Relaxed structures from a DFT study of these cases:
- (dimethylamino)dimethyl(octyl)silane adsorbed on bare Cu(111)
- the reaction SiMe2(nOct)(NMe2) → C12H28NSi* + H* (by C-H scission; SiMe2(nOct)(NMe2) = (dimethylamino)dimethyl(octyl)silane) on bare Cu(111)
- the reaction SiMe2(nOct)(NMe2) → SiMe2(nOct)* + NMe2* (SiMe2(nOct)(NMe2) = (dimethylamino)dimethyl(octyl)silane) on bare Cu(111)

They can include metastable forms and reference structures, such as a clean host or a free molecule. Learned potentials proposed many of the starting structures, and made any amorphous part.

A molecule (C12H29NSi), relaxed in r2SCAN+rVV10:
43
C12H29NSi
Si -1.214 1.826 -2.773
C -2.993 1.257 -2.719
H -3.417 1.173 -3.722
H -3.59 1.987 -2.169
H -3.115 0.294 -2.22
C -1.126 3.552 -3.488
H -0.1 3.914 -3.572
H -1.573 3.588 -4.484
H -1.665 4.258 -2.851
C 1.695 -3.498 5.787
C 1.611 -2.123 5.14
C 1.002 -2.162 3.744
C 0.91 -0.792 3.084
C 0.299 -0.831 1.689
C 0.205 0.54 1.033
C -0.405 0.502 -0.365
C -0.505 1.877 -1.031
H 2.133 -3.448 6.786
H 2.308 -4.175 5.188
H 0.704 -3.947 5.88
H 1.017 -1.453 5.771
H 2.611 -1.679 5.083
H 1.595 -2.832 3.109
H 0.001 -2.606 3.798
H 0.318 -0.123 3.72
H 1.912 -0.349 3.029
H -0.702 -1.276 1.745
H 0.892 -1.498 1.052
H -0.391 1.208 1.666
H 1.204 0.988 0.976
H -1.4 0.045 -0.304
H 0.193 -0.167 -0.996
H -1.107 2.552 -0.409
H 0.493 2.333 -1.074
C -0.691 -0.637 -4.021
N -0.317 0.74 -3.782
C 1.103 0.956 -3.962
H -0.183 -1.338 -3.339
H -1.765 -0.773 -3.903
H -0.428 -0.933 -5.044
H 1.36 2.004 -3.795
H 1.41 0.7 -4.984
H 1.712 0.348 -3.275

A slab (C12Cu108H29NSi), relaxed in r2SCAN+rVV10 with the first 54 atoms held:
151
Lattice="13.0813 0 0 -6.5407 11.3288 0 0 0 30" pbc="T T F"
Cu 2.907 0 6
Cu 7.267 0 6
Cu 11.628 0 6
Cu 0.727 1.259 6
Cu 5.087 1.259 6
Cu 9.448 1.259 6
Cu -1.454 2.518 6
Cu 2.907 2.518 6
Cu 7.267 2.518 6
Cu 0.727 3.776 6
Cu 5.087 3.776 6
Cu 9.448 3.776 6
Cu -1.454 5.035 6
Cu 2.907 5.035 6
Cu 7.267 5.035 6
Cu -3.634 6.294 6
Cu 0.727 6.294 6
Cu 5.087 6.294 6
Cu -1.454 7.552 6
Cu 2.907 7.552 6
Cu 7.267 7.552 6
Cu -3.634 8.811 6
Cu 0.727 8.811 6
Cu 5.087 8.811 6
Cu -5.814 10.07 6
Cu -1.454 10.07 6
Cu 2.907 10.07 6
Cu 1.454 0 8.056
Cu 5.814 0 8.056
Cu 10.174 0 8.056
Cu -0.727 1.259 8.056
Cu 3.634 1.259 8.056
Cu 7.994 1.259 8.056
Cu 1.454 2.518 8.056
Cu 5.814 2.518 8.056
Cu 10.174 2.518 8.056
Cu -0.727 3.776 8.056
Cu 3.634 3.776 8.056
Cu 7.994 3.776 8.056
Cu -2.907 5.035 8.056
Cu 1.454 5.035 8.056
Cu 5.814 5.035 8.056
Cu -0.727 6.294 8.056
Cu 3.634 6.294 8.056
Cu 7.994 6.294 8.056
Cu -2.907 7.552 8.056
Cu 1.454 7.552 8.056
Cu 5.814 7.552 8.056
Cu -5.087 8.811 8.056
Cu -0.727 8.811 8.056
Cu 3.634 8.811 8.056
Cu -2.907 10.07 8.056
Cu 1.454 10.07 8.056
Cu 5.814 10.07 8.056
Cu 2.18 1.26 10.091
Cu 6.542 1.255 10.096
Cu 10.896 1.254 10.088
Cu -0.002 2.514 10.083
Cu 4.362 2.516 10.097
Cu 8.724 2.515 10.093
Cu -2.169 3.797 10.141
Cu 2.183 3.779 10.083
Cu 6.542 3.772 10.094
Cu -0.026 5.037 10.137
Cu 4.364 5.035 10.094
Cu 8.721 5.034 10.095
Cu -2.169 6.272 10.149
Cu 2.178 6.294 10.09
Cu 6.538 6.293 10.094
Cu -4.359 7.549 10.093
Cu -0.001 7.554 10.094
Cu 4.359 7.551 10.097
Cu -2.182 8.808 10.093
Cu 2.18 8.809 10.097
Cu 6.538 8.809 10.095
Cu -4.365 10.071 10.092
Cu -0.001 10.069 10.097
Cu 4.357 10.066 10.097
Cu -2.181 11.327 10.098
Cu 2.178 11.323 10.096
Cu 6.535 11.325 10.092
Cu 2.903 0.002 12.124
Cu 0.727 1.244 12.115
Cu 9.443 1.249 12.128
Cu 5.089 1.259 12.133
Cu 2.909 2.518 12.123
Cu 7.261 2.511 12.13
Cu 11.624 2.487 12.099
Cu 0.743 3.758 12.088
Cu 5.09 3.777 12.129
Cu 9.431 3.77 12.12
Cu 2.908 5.037 12.118
Cu 7.257 5.035 12.123
Cu 0.737 6.304 12.116
Cu 5.084 6.294 12.135
Cu 9.435 6.295 12.127
Cu -1.447 7.566 12.124
Cu 2.909 7.554 12.136
Cu 7.257 7.552 12.128
Cu -3.64 8.818 12.114
Cu 0.729 8.815 12.135
Cu 5.083 8.808 12.138
Cu -1.452 10.075 12.133
Cu 2.904 10.066 12.139
Cu 7.26 10.066 12.129
Cu 0.727 11.326 12.138
Cu 5.083 11.316 12.133
Cu -1.459 5.022 12.426
H 0.158 3.191 14.438
H 8.963 3.637 14.415
H -3.863 6.84 14.362
H 0.818 5.43 14.479
H -1.53 2.703 14.646
H 2.774 3.127 14.59
H -3.954 9.432 14.62
H 2.664 0.617 14.664
N -1.185 4.8 14.731
H -1.823 8.157 14.659
H 4.859 1.812 14.82
H 4.967 4.355 14.817
H -1.765 10.633 14.774
C -0.766 3.406 14.987
H -0.298 6.72 14.951
C -0.05 5.671 15.106
C -3.388 6.844 15.359
C 3.332 3.134 15.542
C 9.171 3.831 15.475
H 3.623 5.294 15.46
C -2.525 8.096 15.505
C -3.338 9.382 15.533
C 3.265 0.593 15.59
C 4.129 1.843 15.646
C 4.203 4.378 15.603
C -2.474 10.63 15.619
Si -2.645 5.173 15.727
H 9.464 2.884 15.933
H 8.222 4.14 15.924
H -0.564 3.228 16.053
H 8.847 6.907 16.06
H 0.246 5.519 16.153
H 2.573 3.163 16.334
H 2.542 0.602 16.415
H -1.907 8.04 16.41
H -4.046 9.354 16.37
H -1.859 10.594 16.527
H 4.72 1.845 16.57
H 4.719 4.448 16.565
C -2.146 5.175 17.536
H -1.473 5.994 17.795
H -1.677 4.241 17.851
H -3.051 5.297 18.139

A slab (C12Cu108H29NSi), relaxed in r2SCAN+rVV10 with the first 54 atoms held:
151
Lattice="13.0813 0 0 -6.5407 11.3288 0 0 0 30" pbc="T T F"
Cu 2.907 0 6
Cu 7.267 0 6
Cu 11.628 0 6
Cu 0.727 1.259 6
Cu 5.087 1.259 6
Cu 9.448 1.259 6
Cu -1.454 2.518 6
Cu 2.907 2.518 6
Cu 7.267 2.518 6
Cu 0.727 3.776 6
Cu 5.087 3.776 6
Cu 9.448 3.776 6
Cu -1.454 5.035 6
Cu 2.907 5.035 6
Cu 7.267 5.035 6
Cu -3.634 6.294 6
Cu 0.727 6.294 6
Cu 5.087 6.294 6
Cu -1.454 7.552 6
Cu 2.907 7.552 6
Cu 7.267 7.552 6
Cu -3.634 8.811 6
Cu 0.727 8.811 6
Cu 5.087 8.811 6
Cu -5.814 10.07 6
Cu -1.454 10.07 6
Cu 2.907 10.07 6
Cu 1.454 0 8.056
Cu 5.814 0 8.056
Cu 10.174 0 8.056
Cu -0.727 1.259 8.056
Cu 3.634 1.259 8.056
Cu 7.994 1.259 8.056
Cu 1.454 2.518 8.056
Cu 5.814 2.518 8.056
Cu 10.174 2.518 8.056
Cu -0.727 3.776 8.056
Cu 3.634 3.776 8.056
Cu 7.994 3.776 8.056
Cu -2.907 5.035 8.056
Cu 1.454 5.035 8.056
Cu 5.814 5.035 8.056
Cu -0.727 6.294 8.056
Cu 3.634 6.294 8.056
Cu 7.994 6.294 8.056
Cu -2.907 7.552 8.056
Cu 1.454 7.552 8.056
Cu 5.814 7.552 8.056
Cu -5.087 8.811 8.056
Cu -0.727 8.811 8.056
Cu 3.634 8.811 8.056
Cu -2.907 10.07 8.056
Cu 1.454 10.07 8.056
Cu 5.814 10.07 8.056
Cu 2.181 1.257 10.098
Cu 6.541 1.254 10.097
Cu 10.899 1.258 10.09
Cu 0 2.516 10.089
Cu 4.362 2.515 10.1
Cu 8.725 2.516 10.096
Cu -2.168 3.798 10.143
Cu 2.182 3.778 10.09
Cu 6.54 3.771 10.098
Cu -0.024 5.036 10.139
Cu 4.363 5.034 10.097
Cu 8.72 5.032 10.096
Cu -2.169 6.273 10.14
Cu 2.183 6.291 10.09
Cu 6.538 6.292 10.094
Cu 0.002 7.553 10.089
Cu 4.361 7.551 10.097
Cu 8.721 7.55 10.09
Cu -2.184 8.809 10.087
Cu 2.182 8.809 10.097
Cu 6.537 8.81 10.093
Cu -4.365 10.071 10.093
Cu -0.002 10.069 10.094
Cu 4.358 10.067 10.098
Cu -2.181 11.326 10.097
Cu 2.179 11.324 10.097
Cu 6.536 11.326 10.095
Cu 0.725 1.248 12.122
Cu 9.449 1.249 12.128
Cu 5.086 1.251 12.133
Cu 2.908 2.515 12.133
Cu 7.263 2.507 12.129
Cu 11.628 2.498 12.11
Cu 0.74 3.763 12.104
Cu 5.084 3.776 12.137
Cu 9.438 3.771 12.126
Cu 2.909 5.033 12.13
Cu 7.256 5.034 12.126
Cu 0.747 6.307 12.105
Cu 5.084 6.292 12.139
Cu 9.432 6.295 12.115
Cu -1.449 7.575 12.108
Cu 2.915 7.554 12.134
Cu 7.254 7.554 12.123
Cu -3.635 8.814 12.116
Cu 0.732 8.818 12.13
Cu 5.085 8.809 12.138
Cu -1.452 10.068 12.134
Cu 2.907 10.067 12.141
Cu 7.262 10.062 12.128
Cu -3.636 11.32 12.132
Cu 0.728 11.322 12.135
Cu 5.083 11.32 12.135
Cu -1.461 5.051 12.416
H 8.934 6.844 14.319
H 9.448 3.4 14.379
H 0.367 3.685 14.492
H 0.682 6.027 14.451
H 5 1.111 14.621
H 7.214 2.256 14.56
H -3.747 11.236 14.627
H 0.625 1.155 14.689
H 2.882 2.395 14.721
N -1.199 5.091 14.714
H -1.224 2.967 14.785
H 5.147 3.606 14.784
H 7.432 4.744 14.833
H -0.649 7.141 14.797
C -0.235 6.16 15.04
C -0.569 3.799 15.053
H -2.893 7.745 15.172
C -3.574 6.894 15.253
C 9.289 3.796 15.399
C 2.484 0.445 15.539
C 4.717 1.64 15.548
C 6.981 2.757 15.517
H -6.064 10.93 15.501
C 0.97 0.574 15.554
C 3.205 1.785 15.582
C 5.477 2.956 15.61
C 7.792 4.042 15.6
Si -2.714 5.298 15.673
H 8.788 7.121 16.047
H 9.626 2.994 16.069
H -0.322 3.733 16.122
H 0.048 6.138 16.101
H 7.315 2.063 16.298
H 5.044 0.988 16.368
H -3.723 11.152 16.378
H 0.623 1.085 16.457
H 2.901 2.343 16.478
H 5.225 3.49 16.535
H 7.604 4.529 16.566
C -2.269 5.389 17.493
H -1.643 4.561 17.83
H -1.769 6.324 17.754
H 9.885 5.348 18.073

A slab (C12Cu108H29NSi), relaxed in r2SCAN+rVV10 with the first 54 atoms held:
151
Lattice="13.0813 0 0 -6.5407 11.3288 0 0 0 30" pbc="T T F"
Cu 2.907 0 6
Cu 7.267 0 6
Cu 11.628 0 6
Cu 0.727 1.259 6
Cu 5.087 1.259 6
Cu 9.448 1.259 6
Cu -1.454 2.518 6
Cu 2.907 2.518 6
Cu 7.267 2.518 6
Cu 0.727 3.776 6
Cu 5.087 3.776 6
Cu 9.448 3.776 6
Cu -1.454 5.035 6
Cu 2.907 5.035 6
Cu 7.267 5.035 6
Cu -3.634 6.294 6
Cu 0.727 6.294 6
Cu 5.087 6.294 6
Cu -1.454 7.552 6
Cu 2.907 7.552 6
Cu 7.267 7.552 6
Cu -3.634 8.811 6
Cu 0.727 8.811 6
Cu 5.087 8.811 6
Cu -5.814 10.07 6
Cu -1.454 10.07 6
Cu 2.907 10.07 6
Cu 1.454 0 8.056
Cu 5.814 0 8.056
Cu 10.174 0 8.056
Cu -0.727 1.259 8.056
Cu 3.634 1.259 8.056
Cu 7.994 1.259 8.056
Cu 1.454 2.518 8.056
Cu 5.814 2.518 8.056
Cu 10.174 2.518 8.056
Cu -0.727 3.776 8.056
Cu 3.634 3.776 8.056
Cu 7.994 3.776 8.056
Cu -2.907 5.035 8.056
Cu 1.454 5.035 8.056
Cu 5.814 5.035 8.056
Cu -0.727 6.294 8.056
Cu 3.634 6.294 8.056
Cu 7.994 6.294 8.056
Cu -2.907 7.552 8.056
Cu 1.454 7.552 8.056
Cu 5.814 7.552 8.056
Cu -5.087 8.811 8.056
Cu -0.727 8.811 8.056
Cu 3.634 8.811 8.056
Cu -2.907 10.07 8.056
Cu 1.454 10.07 8.056
Cu 5.814 10.07 8.056
Cu 8.719 0.001 10.098
Cu 2.179 1.256 10.106
Cu 6.541 1.258 10.098
Cu 10.902 1.258 10.102
Cu -0.001 2.515 10.102
Cu 4.36 2.515 10.105
Cu 8.722 2.518 10.097
Cu -2.18 3.777 10.097
Cu 2.177 3.773 10.099
Cu 6.54 3.775 10.1
Cu -0.003 5.035 10.097
Cu 4.356 5.03 10.094
Cu 8.723 5.035 10.098
Cu -2.181 6.293 10.1
Cu 2.175 6.292 10.094
Cu 6.541 6.294 10.099
Cu -4.361 7.551 10.102
Cu -0.002 7.551 10.1
Cu 4.356 7.551 10.091
Cu -2.181 8.809 10.1
Cu 2.176 8.811 10.097
Cu 6.542 8.807 10.097
Cu -4.36 10.067 10.098
Cu -0.001 10.069 10.099
Cu 4.358 10.072 10.097
Cu -2.18 11.326 10.099
Cu 6.539 11.327 10.105
Cu 0.723 1.258 12.143
Cu 5.091 1.25 12.133
Cu 9.446 1.256 12.135
Cu 2.905 2.521 12.137
Cu 7.272 2.513 12.132
Cu 11.622 2.519 12.135
Cu 0.719 3.78 12.132
Cu 5.088 3.78 12.136
Cu 9.448 3.776 12.135
Cu -1.456 5.034 12.138
Cu 2.899 5.038 12.129
Cu 7.271 5.037 12.129
Cu 0.722 6.293 12.138
Cu 5.08 6.287 12.114
Cu 9.447 6.292 12.141
Cu -1.456 7.55 12.139
Cu 2.9 7.549 12.124
Cu 7.268 7.55 12.144
Cu -3.633 8.806 12.142
Cu 0.722 8.808 12.137
Cu 5.084 8.809 12.113
Cu -1.453 10.064 12.138
Cu 2.9 10.067 12.132
Cu 7.271 10.061 12.131
Cu -3.63 11.319 12.134
Cu 0.727 11.325 12.136
Cu 5.083 11.325 12.144
H 0.786 1.235 14.424
H 3.009 2.622 14.472
H 5.209 3.885 14.493
H 5.129 10.914 14.504
H 4.633 7.511 14.605
H 6.398 7.699 14.64
H 5.164 1.404 14.739
H 2.879 9.002 14.698
H 2.948 0.132 14.803
H 7.397 2.645 14.774
C 5.516 7.379 15.238
H -5.771 10.134 15.158
C 3.276 2.16 15.443
H 7.479 4.285 15.419
H 5.633 6.303 15.417
C 1.054 0.918 15.451
C 4.789 2.06 15.543
C 6.999 3.311 15.55
C 5.486 3.407 15.452
C 2.567 0.823 15.572
C 5.368 10.975 15.581
C 2.804 9.319 15.745
H 2.234 10.253 15.744
C -6.195 10.94 15.775
H 11.502 0.611 15.912
H 0.672 1.712 16.105
H 2.898 2.854 16.205
H 5.096 4.074 16.23
H 2.222 8.564 16.278
H 2.826 0.368 16.537
H 5.064 1.565 16.484
H 7.308 2.906 16.517
N 5.38 8.102 16.476
Si 4.484 9.593 16.512
H -5.948 10.673 16.811
H 7.45 8.082 16.968
C 6.469 7.816 17.389
H 6.495 6.744 17.623
H 6.343 8.36 18.325
C 4.317 10.117 18.299
H 3.592 10.932 18.37
H 5.256 10.483 18.719
H 3.961 9.298 18.928

A slab (C12Cu108H29NSi), relaxed in r2SCAN+rVV10 with the first 54 atoms held:
151
Lattice="13.0813 0 0 -6.5407 11.3288 0 0 0 30" pbc="T T F"
Cu 2.907 0 6
Cu 7.267 0 6
Cu 11.628 0 6
Cu 0.727 1.259 6
Cu 5.087 1.259 6
Cu 9.448 1.259 6
Cu -1.454 2.518 6
Cu 2.907 2.518 6
Cu 7.267 2.518 6
Cu 0.727 3.776 6
Cu 5.087 3.776 6
Cu 9.448 3.776 6
Cu -1.454 5.035 6
Cu 2.907 5.035 6
Cu 7.267 5.035 6
Cu -3.634 6.294 6
Cu 0.727 6.294 6
Cu 5.087 6.294 6
Cu -1.454 7.552 6
Cu 2.907 7.552 6
Cu 7.267 7.552 6
Cu -3.634 8.811 6
Cu 0.727 8.811 6
Cu 5.087 8.811 6
Cu -5.814 10.07 6
Cu -1.454 10.07 6
Cu 2.907 10.07 6
Cu 1.454 0 8.056
Cu 5.814 0 8.056
Cu 10.174 0 8.056
Cu -0.727 1.259 8.056
Cu 3.634 1.259 8.056
Cu 7.994 1.259 8.056
Cu 1.454 2.518 8.056
Cu 5.814 2.518 8.056
Cu 10.174 2.518 8.056
Cu -0.727 3.776 8.056
Cu 3.634 3.776 8.056
Cu 7.994 3.776 8.056
Cu -2.907 5.035 8.056
Cu 1.454 5.035 8.056
Cu 5.814 5.035 8.056
Cu -0.727 6.294 8.056
Cu 3.634 6.294 8.056
Cu 7.994 6.294 8.056
Cu -2.907 7.552 8.056
Cu 1.454 7.552 8.056
Cu 5.814 7.552 8.056
Cu -5.087 8.811 8.056
Cu -0.727 8.811 8.056
Cu 3.634 8.811 8.056
Cu -2.907 10.07 8.056
Cu 1.454 10.07 8.056
Cu 5.814 10.07 8.056
Cu 4.361 0.002 10.096
Cu 8.719 0 10.099
Cu 2.179 1.26 10.098
Cu 6.539 1.259 10.099
Cu 10.898 1.258 10.099
Cu -0.003 2.516 10.098
Cu 4.36 2.517 10.1
Cu 8.718 2.516 10.098
Cu 2.178 3.774 10.098
Cu 6.539 3.774 10.1
Cu 10.898 3.774 10.098
Cu -0.001 5.034 10.1
Cu 4.359 5.031 10.098
Cu 8.718 5.031 10.098
Cu -2.182 6.29 10.096
Cu 2.179 6.291 10.104
Cu 6.54 6.29 10.097
Cu 4.36 7.549 10.101
Cu -4.36 7.551 10.096
Cu 0.003 7.551 10.099
Cu -2.18 8.813 10.094
Cu 2.182 8.809 10.103
Cu 6.54 8.809 10.1
Cu -4.36 10.071 10.098
Cu 0.001 10.071 10.096
Cu 4.36 10.068 10.104
Cu 6.54 11.327 10.103
Cu 2.911 0.001 12.129
Cu 7.264 0.003 12.138
Cu 11.626 0.004 12.135
Cu 0.728 1.262 12.134
Cu 5.086 1.259 12.139
Cu 9.445 1.261 12.137
Cu 2.908 2.517 12.136
Cu 7.265 2.516 12.139
Cu 11.626 2.517 12.137
Cu 0.726 3.773 12.136
Cu 5.086 3.772 12.139
Cu 9.444 3.772 12.137
Cu -1.458 5.029 12.132
Cu 2.907 5.028 12.136
Cu 7.266 5.029 12.139
Cu 0.722 6.29 12.143
Cu 5.089 6.283 12.132
Cu 9.444 6.287 12.127
Cu 2.905 7.547 12.139
Cu 7.269 7.542 12.131
Cu -1.456 7.551 12.114
Cu -3.634 8.808 12.127
Cu 0.721 8.818 12.129
Cu 5.088 8.803 12.134
Cu -5.81 10.063 12.134
Cu -1.453 10.075 12.13
Cu 2.903 10.076 12.135
H -2.64 8.239 14.449
H 0.24 6.584 14.489
H 2.76 7.612 14.507
H 5.071 8.749 14.523
H 7.333 9.894 14.506
H 0.972 1.09 14.731
H -2.384 5.306 14.708
H 2.96 10.081 14.665
H 5.246 11.237 14.657
H 0.657 8.953 14.821
H 2.374 0.25 15.394
C -6.008 10.42 15.444
C 1.299 0.401 15.52
C 0.265 6.951 15.533
C 2.538 8.126 15.462
C -2.432 8.455 15.506
C 4.8 9.286 15.451
H -1.883 9.4 15.534
C 3.289 9.447 15.507
C 5.564 10.6 15.501
C 1.029 8.273 15.605
C -2.333 5.407 15.8
H -3.398 8.599 15.998
H 0.808 6.176 16.093
H -1.8 4.528 16.171
H 9.725 5.371 16.182
Si -1.484 7.016 16.232
H 2.914 7.457 16.245
H 7.394 9.748 16.249
H 5.132 8.634 16.269
H 3.012 9.997 16.415
H 5.291 11.156 16.407
H 1.133 0.901 16.477
H 0.819 8.78 16.557
N -1.442 7.222 17.951
H -1.976 9.251 17.97
H -0.802 5.248 18.264
C -1.516 8.504 18.616
C -0.828 6.208 18.782
H -0.524 8.879 18.915
H 0.205 6.467 19.064
H -2.123 8.432 19.528
H -1.396 6.068 19.71

A slab (C12Cu108H29NSi), relaxed in r2SCAN+rVV10 with the first 54 atoms held:
151
Lattice="13.0813 0 0 -6.5407 11.3288 0 0 0 30" pbc="T T F"
Cu 2.907 0 6
Cu 7.267 0 6
Cu 11.628 0 6
Cu 0.727 1.259 6
Cu 5.087 1.259 6
Cu 9.448 1.259 6
Cu -1.454 2.518 6
Cu 2.907 2.518 6
Cu 7.267 2.518 6
Cu 0.727 3.776 6
Cu 5.087 3.776 6
Cu 9.448 3.776 6
Cu -1.454 5.035 6
Cu 2.907 5.035 6
Cu 7.267 5.035 6
Cu -3.634 6.294 6
Cu 0.727 6.294 6
Cu 5.087 6.294 6
Cu -1.454 7.552 6
Cu 2.907 7.552 6
Cu 7.267 7.552 6
Cu -3.634 8.811 6
Cu 0.727 8.811 6
Cu 5.087 8.811 6
Cu -5.814 10.07 6
Cu -1.454 10.07 6
Cu 2.907 10.07 6
Cu 1.454 0 8.056
Cu 5.814 0 8.056
Cu 10.174 0 8.056
Cu -0.727 1.259 8.056
Cu 3.634 1.259 8.056
Cu 7.994 1.259 8.056
Cu 1.454 2.518 8.056
Cu 5.814 2.518 8.056
Cu 10.174 2.518 8.056
Cu -0.727 3.776 8.056
Cu 3.634 3.776 8.056
Cu 7.994 3.776 8.056
Cu -2.907 5.035 8.056
Cu 1.454 5.035 8.056
Cu 5.814 5.035 8.056
Cu -0.727 6.294 8.056
Cu 3.634 6.294 8.056
Cu 7.994 6.294 8.056
Cu -2.907 7.552 8.056
Cu 1.454 7.552 8.056
Cu 5.814 7.552 8.056
Cu -5.087 8.811 8.056
Cu -0.727 8.811 8.056
Cu 3.634 8.811 8.056
Cu -2.907 10.07 8.056
Cu 1.454 10.07 8.056
Cu 5.814 10.07 8.056
Cu 4.358 0 10.098
Cu 8.718 0.001 10.099
Cu 13.079 0.001 10.097
Cu 2.177 1.257 10.098
Cu 6.537 1.259 10.099
Cu 10.898 1.257 10.098
Cu -0.002 2.515 10.098
Cu 4.357 2.514 10.097
Cu 8.718 2.516 10.098
Cu 2.179 3.771 10.095
Cu 6.539 3.773 10.096
Cu 10.899 3.772 10.099
Cu 0 5.031 10.094
Cu 4.359 5.03 10.096
Cu 8.724 5.037 10.111
Cu -2.185 6.29 10.109
Cu 2.183 6.291 10.095
Cu 6.54 6.292 10.1
Cu -4.356 7.546 10.112
Cu 0.002 7.551 10.094
Cu 4.36 7.553 10.1
Cu -2.182 8.812 10.095
Cu 2.179 8.812 10.101
Cu 6.542 8.81 10.097
Cu -4.361 10.069 10.099
Cu 0 10.07 10.099
Cu 4.359 10.073 10.096
Cu 2.905 0.003 12.135
Cu 7.265 0.004 12.135
Cu 11.627 0.002 12.138
Cu 0.726 1.256 12.139
Cu 5.084 1.257 12.138
Cu 9.447 1.257 12.137
Cu 2.906 2.513 12.139
Cu 7.265 2.515 12.138
Cu 11.629 2.51 12.136
Cu 0.73 3.768 12.133
Cu 5.085 3.767 12.133
Cu 9.447 3.764 12.138
Cu -1.445 5.024 12.125
Cu 2.9 5.025 12.13
Cu 7.265 5.023 12.127
Cu 0.729 6.29 12.122
Cu 5.074 6.285 12.122
Cu -1.45 7.557 12.118
Cu 2.898 7.55 12.132
Cu 7.264 7.554 12.127
Cu -3.632 8.814 12.135
Cu 0.721 8.811 12.137
Cu 5.084 8.818 12.126
Cu -5.816 10.074 12.13
Cu -1.456 10.074 12.129
Cu 2.906 10.075 12.134
Cu -3.631 6.287 12.185
H -1.294 5.129 14.416
H 4.797 6.285 14.421
H 7.019 7.539 14.484
H -3.94 8.875 14.543
H 2.744 7.573 14.605
H 0.629 8.944 14.6
H 9.791 3.831 14.735
H 7.073 5.808 14.714
H 4.95 8.757 14.725
H 7.269 0.129 14.797
H 2.839 10.063 14.778
H -1.201 6.792 15.008
H -2.281 8.845 15.14
C -1.604 5.802 15.234
C 6.75 6.739 15.198
N -3.053 5.83 15.34
C 5.231 6.723 15.339
C -3.327 8.762 15.447
C 3.085 8.067 15.533
C 4.607 8.096 15.539
C 0.934 9.435 15.542
H -0.756 10.813 15.494
C 9.524 4.485 15.579
C 2.455 9.449 15.61
C 0.331 10.829 15.603
H 8.438 4.481 15.667
H -1.118 5.423 16.149
H -3.549 9.613 16.097
H 4.939 6.046 16.151
Si -3.701 7.147 16.304
H 0.532 8.809 16.348
H 2.718 7.438 16.354
H 9.951 4.031 16.488
C 7.527 6.934 16.498
H 4.966 8.554 16.469
H 2.778 9.955 16.528
H 0.571 11.321 16.549
H 7.174 7.834 17.017
H 7.32 6.101 17.182
H -1.836 7.35 17.944
C -2.91 7.162 18.004
H -3.052 6.21 18.523
H -3.344 7.947 18.629
